Relaxed surfaces of Y3Pd7As4 (C2/m)

Miller indices refer to the conventional cell with roughly a = 15.7 Å, b = 4.1 Å, c = 9.6 Å, beta = 125.8°. A slab's termination, or an adsorbate's site, needn't be the most stable one. Unless it was free, the lattice is the bulk crystal's, which may come from another functional.

A (112) slab (20 As, 35 Pd and 15 Y atoms), relaxed in r2SCAN:
70
Lattice="8.077 0 0 3.3398 12.1677 0 0 0 26.7291" pbc="T T F"
As 1.49 4.511 7.565
As 5.424 5.681 7.663
Pd 1.993 2.13 7.96
Pd 7.747 6.086 8.248
Y 2.884 7.005 8.339
Pd 8.737 9.261 8.44
Y 6.357 11.084 8.406
Y 7.005 3.114 8.523
Pd 5.806 8.032 8.49
Pd 3.42 10.008 8.461
As 0.405 0.338 8.563
Pd 9.384 11.96 8.583
As 4.371 1.593 8.801
Pd 3.801 4.137 8.756
Pd 1.376 4.988 10.122
As 8.521 7.498 10.126
As 4.385 8.741 10.358
Pd 6.825 9.43 10.69
Pd 4.28 0.055 10.835
Y 2.02 2.061 10.771
Y 5.982 6.072 10.847
Pd 4.716 11.305 10.818
Pd 7.278 0.996 10.86
Y 9.889 10.225 10.918
Pd 5.07 2.795 11.019
As 7.567 3.577 11.28
As 3.465 4.706 11.414
Pd 2.695 7.221 11.406
Pd 8.3 8.064 12.658
As 7.51 10.613 12.787
As 3.374 11.751 13.005
Pd 2.499 0.306 13.139
Y 9.067 5.12 13.299
Y 5.551 1.089 13.43
Pd 8.483 2.162 13.353
Pd 3.271 3.105 13.365
Pd 6.136 4.047 13.376
Y 4.941 9.189 13.365
Pd 4.043 5.904 13.59
As 6.508 6.626 13.724
As 2.371 7.764 13.942
Pd 9.658 10.314 14.071
As 3.077 1.504 15.315
Pd 7.186 11.156 15.323
As 7.051 2.632 15.45
Pd 1.472 3.415 15.71
Y 8.069 8.152 15.812
Y 0.56 0.137 15.882
Pd 7.34 5.214 15.869
Pd 2.261 6.154 15.895
Pd 5.165 7.072 15.911
Y 4.521 4.148 15.958
Pd 3.056 8.947 16.039
As 5.496 9.636 16.371
Pd 5.166 1.221 16.607
As 9.437 10.879 16.603
As 2.17 4.616 17.929
Pd 2.741 2.073 17.973
Pd 8.575 6.417 18.146
Y 7.613 3.095 18.207
As 6.136 5.871 18.166
Pd 4.076 10.345 18.239
Y 3.524 7.293 18.323
Pd 6.462 8.369 18.268
Pd 9.222 9.116 18.289
Y 6.998 11.372 18.39
Pd 6.872 0.123 18.481
Pd 4.549 4.08 18.769
As 1.118 0.528 19.066
As 5.052 1.698 19.164

A (51-2) slab (20 As, 35 Pd and 15 Y atoms), relaxed in r2SCAN:
70
Lattice="8.3165 0 0 -3.7157 12.0582 0 0 0 27.3231" pbc="T T F"
As 2.011 10.616 8.088
Pd 1.376 2.933 8.31
As 4.212 7.035 8.271
Y 0.463 8.069 8.649
As 0.4 5.149 8.684
Pd 5.253 0.941 8.819
Pd 7.038 3.274 8.843
Pd 6.408 6.03 8.785
Pd -0.404 10.864 8.802
Y 4.227 4.009 8.886
Pd -2.374 8.822 8.862
Y 4.555 12.05 8.913
As 2.805 1.22 9.037
Pd 3.164 8.939 9.677
Pd 2.468 6.15 9.925
As 6.708 1.692 10.695
As 5.177 10.111 10.892
Pd -0.145 6.193 11.055
Y 1.393 11.151 11.083
Pd 2.221 0.004 11.2
Pd 4.105 2.083 11.196
Y 1.017 3.184 11.193
Pd 6.083 4.229 11.24
Y 5.217 7.068 11.241
Pd -0.803 9.147 11.172
As 1.469 8.112 11.461
As 3.562 4.605 11.699
Pd 7.869 0.057 12.241
Pd 3.46 9.288 12.614
As -0.573 4.783 13.162
As 1.612 1.184 13.355
Y 6.14 2.289 13.569
Pd -1.096 7.273 13.55
Pd 0.762 9.405 13.582
Pd 3.889 0.199 13.662
Pd 3.3 3.051 13.741
Y 2.031 6.228 13.662
Pd 5.157 5.183 13.773
Y -2.079 10.167 13.755
As 2.45 11.272 13.968
As 4.635 7.673 14.162
Pd 0.601 3.168 14.709
Pd -0.092 0.34 15.082
As 0.499 7.851 15.624
As 2.592 4.344 15.862
Pd 5.556 0.394 16.123
Y -1.156 5.388 16.082
Pd -2.022 8.227 16.083
Y 3.044 9.272 16.13
Pd -0.043 10.373 16.127
Y 2.669 1.304 16.24
Pd 4.865 3.309 16.151
Pd 4.206 6.263 16.268
As 7.201 2.345 16.431
As -2.647 10.764 16.628
Pd 1.593 6.306 17.398
Pd 0.897 3.517 17.647
As 1.257 11.236 18.286
Y 7.823 0.406 18.41
Y -0.165 8.447 18.438
Pd 4.466 1.592 18.521
Pd 6.435 3.634 18.461
Pd 5.969 6.426 18.538
Pd 5.34 9.182 18.48
Pd -1.192 11.515 18.504
As 3.661 7.307 18.639
Y 3.598 4.387 18.674
Pd 2.685 9.523 19.013
As -0.151 5.421 19.052
As 2.051 1.84 19.235

A (310) slab (16 As, 28 Pd and 12 Y atoms), relaxed in r2SCAN:
56
Lattice="9.5736 0 0 -4.5817 8.833 0 0 0 27.0816" pbc="T T F"
As 9.16 0.278 7.886
Pd 7.123 1.629 8.144
Pd 2.652 7.662 8.083
As 6.801 4.068 8.19
As 1.244 5.801 8.828
Y 4.759 6.043 9.035
Pd -1.15 5.866 9.19
Pd 4.866 2.881 9.256
Y -0.014 2.956 9.263
Y 0.265 8.669 9.333
Pd -3.2 8.675 9.492
As 2.711 1.968 9.976
Pd 2.665 4.472 10.436
Pd 6.983 1.27 10.749
Pd 6.849 4.202 10.762
Pd 2.498 7.19 10.792
As -2.663 6.74 10.99
Pd 3.03 0.138 11.746
Y 4.77 8.798 11.938
As -0.941 2.853 12.016
Pd 4.781 5.768 12.032
Y 0.032 5.708 12.06
Y 4.748 2.693 12.167
As 0.911 8.583 12.224
Pd 1.567 2.559 12.276
As 2.7 4.786 13.008
Pd 7 4.229 13.526
Pd -2.717 7.064 13.504
Pd 7.156 1.277 13.556
Pd 2.717 7.275 13.577
As 1.882 0.72 14.074
Pd 3.014 2.947 14.806
Y -0.167 2.813 14.915
As -0.911 5.757 14.857
Y -0.032 8.631 15.021
Pd 4.793 8.571 15.049
As 5.523 2.654 15.066
Y 4.804 5.541 15.144
Pd 1.551 5.369 15.336
As 2.663 7.6 16.091
Pd 7.307 1.305 16.32
Pd 7.172 4.237 16.333
Pd -2.498 7.15 16.29
Pd 1.917 1.034 16.646
As 1.87 3.538 17.106
Pd 3.2 5.664 17.59
Y -0.265 5.67 17.748
Pd -0.285 2.626 17.826
Y 4.596 2.551 17.818
Pd 1.15 8.474 17.892
Y 4.815 8.296 18.046
As -1.244 8.539 18.253
As 7.354 1.439 18.892
Pd 7.032 3.877 18.938
Pd -2.652 6.677 18.999
As 4.995 5.229 19.196

A (100) slab (8 As, 14 Pd and 6 Y atoms), relaxed in r2SCAN:
28
Lattice="4.1095 0 0 0 9.5736 0 0 0 26.5428" pbc="T T F"
As 0 3.113 7.219
Y 0 0.155 8.043
Pd 2.055 2.308 8.189
Pd 0 5.287 8.315
As 2.055 7.507 8.518
Pd 0 2.453 9.922
Pd 0 7.57 10.016
Pd 2.055 0.095 10.088
Y 2.055 4.99 10.284
As 2.055 2.246 11.442
Pd 2.055 7.525 11.983
Y 0 0.177 12.308
As 0 6.018 12.273
Pd 0 3.47 12.558
Pd 2.055 1.932 13.985
Y 2.055 5.225 14.234
As 2.055 8.958 14.27
Pd 0 7.45 14.56
As 0 3.156 15.1
Y 0 0.412 16.258
Pd 0 5.307 16.455
Pd 2.055 7.406 16.527
Pd 2.055 2.949 16.621
As 0 7.469 18.024
Pd 2.055 0.115 18.227
Pd 0 3.094 18.354
Y 2.055 5.247 18.5
As 2.055 2.289 19.324

A (20-1) slab (8 As, 14 Pd and 6 Y atoms), relaxed in r2SCAN with the first 10 atoms held:
28
Lattice="4.1095 0 0 2.0548 8.0587 0 0 0 29.0135" pbc="T T F"
Pd 2.055 5.371 12.419
As 2.055 8.027 12.637
Y 2.055 2.128 13.133
As 4.11 4.288 13.63
Pd 4.11 6.945 13.848
Pd 4.11 0.324 15.166
Y 2.055 5.427 15.497
Pd 4.11 3.102 15.868
As 2.055 1.519 16.063
Pd 4.11 7.222 16.891
Pd 4.11 6.331 7.885
Y 4.11 3.322 8.178
As 2.055 7.654 8.262
Pd 2.055 1.109 8.433
Pd 2.055 5.134 9.273
As 2.055 2.788 10.234
Pd 4.11 1.12 10.419
Y 4.11 6.939 10.748
Pd 4.11 4.008 11.052
As 4.11 4.867 17.673
Pd 2.055 3.188 18.026
Y 4.11 0.97 18.265
Pd 2.055 6.062 18.662
Pd 4.11 7.377 20.157
As 2.055 2.23 20.425
Y 4.11 4.328 20.479
Pd 4.11 0.969 20.989
As 2.055 6.439 21.188

A (51-3) slab (20 As, 35 Pd and 15 Y atoms), relaxed in r2SCAN with the first 22 atoms held:
70
Lattice="8.3165 0 0 -0.4759 12.8973 0 0 0 26.7546" pbc="T T F"
Y 4.105 1.196 11.417
Pd 6.721 9.879 11.369
Pd 4.03 8.912 11.54
As 4.68 11.293 12.143
Y 6.286 6.472 12.291
As 7.892 1.651 12.439
Pd 0.225 4.032 13.042
Pd 5.85 3.065 13.213
Y 0.15 11.748 13.165
Pd 1.111 6.707 13.338
As 7.871 8.813 13.359
Pd 1.858 1.642 13.451
As 3.685 7.367 13.544
Pd 2.129 9.474 13.564
Pd 6.182 0.218 13.689
Y 3.089 4.432 13.737
Pd 3.014 12.148 13.861
As 4.141 1.632 14.464
Y 5.271 9.708 14.612
As 6.876 4.887 14.76
Pd 7.527 7.268 15.363
Y 7.928 2.087 15.486
As 1.162 8.079 7.753
Y 0.156 0.115 8.034
As 1.539 2.515 8.477
Pd 1.788 10.462 8.534
As 5.79 0.861 8.644
Y 2.252 5.335 8.66
Pd 7.5 9.44 8.686
Pd 3.182 0.259 8.821
Pd 3.371 8.083 8.868
Pd 4.124 2.867 9.047
Pd 7.823 6.681 9.122
Y 4.616 10.917 9.186
Pd 5.12 5.73 9.422
As 5.691 8.103 9.668
Y 7.278 3.184 9.986
As 0.079 11.313 10.165
Pd 1.226 0.872 10.698
Y 1.193 8.52 10.824
Pd 6.356 12.827 10.847
Pd 2.11 3.478 11.023
As 0.529 5.544 11.032
Pd 2.395 11.348 11.147
As 4.673 4.108 11.182
Pd 3.059 6.213 11.309
Pd 4.825 6.236 15.5
Pd 0.181 9.963 15.588
Pd 0.878 4.819 15.748
As 6.86 12.059 15.716
As 2.69 10.658 15.889
Pd 1.121 12.681 15.881
Pd 5.212 3.417 16.034
Y 2.036 7.62 16.064
Pd 2.537 2.413 16.299
Y 4.693 0.176 16.934
As 3.161 4.733 16.92
As 5.826 8.092 17.185
Pd 6.434 10.447 17.488
Y 6.851 5.281 17.715
Pd 7.841 0.383 17.844
Pd 3.698 9.494 17.776
Pd -0.179 8.119 18.024
As 6.341 2.405 18.141
Pd 0.481 3.029 18.053
Pd 3.987 6.758 18.13
As 1.982 0.808 18.231
Pd 1.354 5.792 18.297
Y 0.964 10.817 18.28
As 2.042 8.104 19.144

A (111) slab (32 As, 56 Pd and 24 Y atoms), relaxed in r2SCAN:
112
Lattice="10.146 0 0 -4.2681 15.0467 0 0 0 28.3431" pbc="T T F"
Pd 7.951 3.704 7.937
Pd 0.357 8.26 8.13
Pd 7.629 0.94 8.151
Y 0.212 5.289 8.377
Y 3.193 12.931 8.411
Pd -0.054 2.2 8.704
Pd 3.554 5.116 8.665
Pd 2.893 9.695 8.744
Pd -3.587 12.681 8.691
As 5.978 4.753 8.934
As 2.462 7.282 8.852
As 5.401 14.824 8.853
As -1.164 12.234 8.968
As 5.463 0.627 9.309
As -1.797 8.171 9.332
As 2.073 3.165 9.397
As 4.992 10.741 9.364
Y 2.539 0.14 9.479
Y 5.451 7.71 9.463
Pd 4.58 2.872 10.024
Pd 8.078 5.762 10.004
Pd 0.88 13.292 10.013
Pd -2.652 10.404 10.076
Y 0.385 10.096 10.373
Y 7.605 2.579 10.491
Pd 0.329 7.034 10.681
Pd 3.266 14.578 10.679
Pd 0.159 3.987 10.944
Pd 3.058 11.528 10.88
Pd -0.098 0.866 11.225
Pd 2.805 8.403 11.247
Y 2.803 5.407 11.404
Y 5.749 12.928 11.404
Pd 5.856 4.96 11.533
Pd -1.344 12.508 11.565
Pd 2.322 2.322 11.831
Pd 5.22 9.857 11.816
As 8.411 4.88 12.337
As 4.985 7.289 12.266
As 1.19 12.374 12.315
As -2.225 14.823 12.284
Y 5.007 0.314 12.519
Y -2.206 7.839 12.496
As 4.505 3.216 12.745
As -2.716 10.741 12.734
As 7.962 0.815 12.901
As 0.758 8.331 12.866
Pd 0.464 5.806 13.202
Pd 3.396 13.312 13.181
Pd -0.208 10.581 13.42
Pd 7.006 3.097 13.462
Y -0.013 2.711 13.7
Y 2.92 10.234 13.699
Pd 2.84 7.146 13.921
Pd 5.776 14.66 13.905
Pd 2.644 4.132 14.176
Pd 5.571 11.65 14.168
Pd 2.44 1.122 14.438
Pd 5.375 8.636 14.422
Y 5.296 5.548 14.644
Y -1.917 13.071 14.643
Pd 8.424 5.201 14.923
Pd 1.21 12.685 14.881
Pd -2.394 9.976 15.141
Pd 4.82 2.47 15.162
As 0.254 14.967 15.442
As 7.457 7.451 15.478
As 0.786 5.041 15.609
As 3.711 12.566 15.599
Y 7.477 0.421 15.824
Y 0.276 7.943 15.847
As 7.025 3.408 16.028
As -0.195 10.902 16.006
As 0.295 0.959 16.059
As 3.23 8.493 16.077
Pd 2.996 5.925 16.527
Pd 5.894 13.46 16.512
Pd -0.586 3.274 16.778
Pd 2.36 10.822 16.81
Y 2.467 2.854 16.939
Y 5.413 10.374 16.939
Pd 5.411 7.379 17.096
Pd -1.832 14.915 17.118
Pd -2.089 11.795 17.399
Pd 5.158 4.254 17.463
Pd 4.949 1.204 17.664
Pd -2.259 8.747 17.662
Y 0.611 13.203 17.852
Y 7.831 5.686 17.97
Pd 7.336 2.49 18.33
Pd 0.722 5.378 18.267
Pd 0.138 10.02 18.339
Pd 3.635 12.91 18.319
Y 9.945 0.595 18.864
Y 2.765 8.072 18.88
As 6.143 12.617 18.946
As 7.02 0.108 19.034
As 3.224 5.041 18.979
As -0.133 7.611 19.011
As -0.767 3.548 19.375
As 2.238 11.028 19.409
As 2.815 0.958 19.49
As 5.754 8.5 19.491
Pd 5.323 6.087 19.599
Pd -1.876 13.582 19.639
Pd 1.657 3.101 19.652
Pd 4.661 10.666 19.678
Y 5.023 2.85 19.933
Y -2.142 10.493 19.966
Pd 7.858 7.522 20.213
Pd 0.587 14.842 20.192
Pd 0.265 12.077 20.406

A (10-1) slab (12 As, 21 Pd and 9 Y atoms), relaxed in r2SCAN:
42
Lattice="4.1095 0 0 0 12.6595 0 0 0 29.4379" pbc="T T F"
As 0 0.95 7.643
Pd 0 10.465 7.963
Pd 2.055 12.387 7.998
Pd 0 3.307 8.393
As 0 8.169 8.998
Y 2.055 1.997 9.904
Y 2.055 10.137 9.929
Pd 0 12.455 9.932
Y 2.055 6.369 10.036
As 0 4.23 10.676
Pd 0 8.558 11.576
As 0 11.088 12.025
Pd 2.055 12.598 12.034
Pd 0 1.913 12.118
Pd 2.055 3.951 12.256
Pd 0 5.912 12.636
As 2.055 7.452 12.714
Pd 2.055 9.969 13.145
As 2.055 1.748 13.788
Y 0 3.739 14.598
Pd 2.055 6.02 14.719
Y 0 12.349 14.719
Y 0 8.3 14.839
As 2.055 10.292 15.65
Pd 2.055 2.07 16.292
As 2.055 4.587 16.724
Pd 0 6.127 16.802
Pd 2.055 8.088 17.181
Pd 0 10.126 17.32
As 0 0.951 17.412
Pd 2.055 12.101 17.404
Pd 0 3.481 17.862
As 0 7.809 18.762
Y 2.055 5.671 19.401
Y 2.055 1.902 19.509
Y 2.055 10.042 19.534
Pd 0 12.244 19.506
As 0 3.87 20.439
Pd 0 8.732 21.044
Pd 2.055 12.312 21.44
Pd 0 1.574 21.475
As 0 11.089 21.795

A (111) slab (16 As, 28 Pd and 12 Y atoms), relaxed in r2SCAN with the first 21 atoms held:
56
Lattice="8.077 0 0 -3.6918 9.4505 0 0 0 28.0378" pbc="T T F"
Pd 1.233 3.673 11.625
Pd 5.093 1.317 11.914
As -0.537 1.969 12.244
As 0.474 6.066 12.303
Y 5.986 4.544 12.541
As 3.421 3.022 12.779
As 4.432 7.119 12.838
Pd -1.198 7.772 13.168
Pd 2.662 5.416 13.458
Y 1.872 8.43 13.693
Pd 0.366 0.057 13.866
Pd 3.271 0.955 14.172
Pd 6.176 1.854 14.477
Y 0.978 2.93 14.65
Pd 0.188 5.945 14.885
Pd 4.048 3.589 15.175
As -1.582 4.241 15.505
As -0.571 8.338 15.564
Y 4.941 6.816 15.802
As 2.375 5.295 16.04
As 3.387 9.391 16.099
Pd 1.737 6.034 7.935
Pd 4.453 6.741 8.155
Y -0.618 7.71 8.353
Pd 2.017 1.42 8.652
Pd 2.36 8.58 8.688
As -3.298 9.064 8.846
As 1.479 3.816 8.968
As 4.385 0.766 9.413
As 5.476 4.819 9.362
Y 6.988 2.286 9.454
Pd -0.233 5.42 9.966
Pd 3.695 3.188 10.112
Y 2.912 6.125 10.474
Pd -2.284 7.205 10.623
Pd 0.62 8.153 10.926
Pd 3.618 9.03 11.203
Y 2.028 0.656 11.397
Pd 1.478 0.611 16.494
Pd 1.546 7.705 16.781
Y 4.525 1.255 16.957
Pd -0.76 2.351 17.12
Pd 2.223 3.234 17.454
Pd 5.137 4.171 17.677
Y -0.063 5.219 17.967
Pd 3.095 5.927 18.336
Pd -0.896 8.138 18.251
Y 3.898 9.046 18.889
As 2.182 1.126 18.952
As 5.421 6.536 19.049
As 1.356 7.428 19.379
As 6.141 2.236 19.534
Pd 4.551 0.386 19.65
Pd 0.471 2.714 19.607
Y 3.546 3.591 19.933
Pd -1.755 4.566 20.232

A (31-3) slab (20 As, 35 Pd and 15 Y atoms), relaxed in r2SCAN with the first 28 atoms held:
70
Lattice="9.9506 0 0 2.0949 9.9273 0 0 0 27.5168" pbc="T T F"
Y 0 0 11.43
Pd 6.404 0.263 11.407
Y 4.586 6.724 11.385
Y 7.46 3.203 11.474
Pd 5.642 9.665 11.452
As 7.417 7.858 11.801
Pd 9.654 5.248 11.974
As 1.659 6.99 11.992
Pd 2.422 2.229 12.308
Pd 4.75 3.956 12.689
Pd 7.078 5.683 13.071
As 7.841 0.923 13.387
Pd 9.797 2.664 13.404
As 2.082 0.055 13.578
Y 2.04 4.709 13.905
Y 9.5 7.913 13.949
Pd 5.953 8.175 13.927
Y 4.914 1.189 13.994
Pd 3.096 7.65 13.971
As 4.872 5.843 14.321
Pd 7.108 3.234 14.494
As 9.064 4.976 14.512
Pd 9.827 0.215 14.827
Pd 2.204 1.942 15.209
Pd 4.532 3.669 15.591
Pd 7.251 0.65 15.924
As 7.39 8.835 15.906
As 11.582 7.968 16.097
Pd 10.054 7.917 7.812
As 2.899 4.965 8.347
As 7.151 4.121 8.451
Pd 4.911 6.687 8.602
Pd 2.34 9.819 8.681
Y 7.312 8.56 8.932
Pd 6.199 1.816 9.041
Pd 8.962 2.358 8.993
Y 9.941 5.267 9.003
As 7.8 0.014 9.126
Y 2.497 2.1 9.119
As 4.572 9.08 9.116
Pd 2.277 7.145 9.447
Pd 4.922 4.19 9.692
Pd 7.263 5.929 10.161
Pd 9.626 7.703 10.579
As 10.384 3 10.901
Pd 2.41 4.683 10.889
As 4.642 2.058 11.037
Y 9.478 2.693 16.44
Y 7.012 5.902 16.419
Pd 10.449 5.701 16.498
Pd 3.529 6.199 16.508
Y 4.463 9.08 16.562
As 2.296 3.885 16.862
Pd 4.543 1.23 17.003
As 6.529 2.917 16.97
Pd 9.361 8.155 17.394
Pd 11.727 9.87 17.789
Pd 2.017 1.73 18.212
Pd 6.8 8.69 18.433
Y 4.46 3.809 18.761
Pd 10.628 4.134 18.806
Y 6.934 0.708 18.866
Pd 7.94 3.557 18.872
As 4.553 6.732 18.854
Y 1.851 7.169 18.886
As 9.204 6.136 18.985
Pd 6.808 6.023 19.135
Pd 4.203 9.144 19.326
As 9.745 1.791 19.442
As 4.068 0.968 19.554

A (110) slab (12 As, 21 Pd and 9 Y atoms), relaxed in r2SCAN:
42
Lattice="8.077 0 0 -2.6463 7.8843 0 0 0 26.9282" pbc="T T F"
As 5.98 5.927 8.028
Pd 3.566 6.221 7.96
Y 4.045 3.452 8.465
Pd 1.843 0.114 8.679
Pd -1.048 3.868 9.03
As 1.599 7.165 8.971
Pd 1.686 4.734 9.514
Y 7.031 0.557 9.753
As 1.384 2.314 9.752
Pd 4.62 5.391 10.362
Pd 3.722 1.213 10.486
Y -0.614 6.217 10.837
As 5.517 2.938 10.857
Pd 2.407 6.71 11.502
Pd -0.12 3.34 11.577
Pd 1.34 1.056 12.172
Y 2.851 3.765 12.168
As 4.938 7.148 12.238
Pd 5.821 4.651 12.855
As 0.785 7.883 12.983
Y 5.986 1.44 13.464
Pd 0.624 5.382 13.464
As 0.464 2.881 13.945
Pd 3.505 6.114 14.073
As 4.388 3.617 14.691
Pd 2.555 1.824 14.756
Y -1.602 7 14.761
Pd -1.158 4.054 15.426
Pd 1.369 7.425 15.352
Y 1.862 4.548 16.091
As 3.809 7.826 16.071
Pd 0.173 1.667 16.442
Pd 4.706 5.374 16.567
As 2.511 0.566 17.176
Y 4.942 2.323 17.176
Pd -0.437 6.031 17.414
Pd 2.297 6.896 17.898
As -0.35 3.6 17.957
Pd 2.052 2.766 18.25
Y 5.281 7.313 18.463
As 3.346 4.838 18.901
Pd 5.76 4.544 18.968

A (001) slab (16 As, 28 Pd and 12 Y atoms), relaxed in r2SCAN:
56
Lattice="8.077 0 0 2.0909 7.9486 0 0 0 30.8075" pbc="T T F"
Y 7.938 0.048 8.069
Pd 5.623 2.263 8.114
Pd 7.013 7.186 8.108
As 4.587 7.309 8.857
As 3.522 3.303 8.998
As 7.559 2.358 9.607
As 8.608 6.153 9.642
Pd 2.987 5.558 9.833
Pd 1.949 1.638 9.907
Y 5.977 4.833 10.084
Y 4.893 0.814 10.333
Pd 7.855 0.057 10.972
Pd 8.885 4.036 11.025
Pd 3.707 3.297 11.497
Pd 4.689 7.238 11.466
Pd 6.682 2.51 12.06
Pd 7.7 6.452 12.073
Y 1.477 1.737 12.885
Y 2.509 5.713 12.876
Pd 5.558 4.917 13.047
Pd 4.565 0.924 13.164
As 7.005 0.287 13.485
As 8.006 4.262 13.481
As 3.894 3.232 14.005
As 4.958 7.189 13.98
Pd 1.7 3.809 15.227
Pd 2.797 7.754 15.227
Y 6.466 2.541 15.405
Y 7.531 6.525 15.403
Pd 3.124 1.312 15.581
Pd 4.221 5.257 15.58
As 0.962 1.877 16.827
As 2.026 5.834 16.802
As 4.902 0.83 17.322
As 5.992 4.804 17.327
Pd 7.341 0.193 17.644
Pd 8.44 4.149 17.76
Y 3.412 3.353 17.932
Y 4.444 7.329 17.922
Pd 6.298 2.614 18.735
Pd 7.315 6.555 18.748
Pd 1.232 1.828 19.341
Pd 2.213 5.769 19.311
Pd 4.052 1.06 19.836
Pd 5.113 5.029 19.782
Y 7.013 0.303 20.475
Y 8.021 4.233 20.723
Pd 3.972 7.428 20.901
Pd 2.934 3.508 20.975
As 5.39 2.913 21.166
As 6.439 6.708 21.2
As 2.399 5.763 21.809
As 1.333 1.757 21.95
Y 3.969 1.07 22.739
Pd 6.985 1.88 22.699
Pd 8.374 6.803 22.694
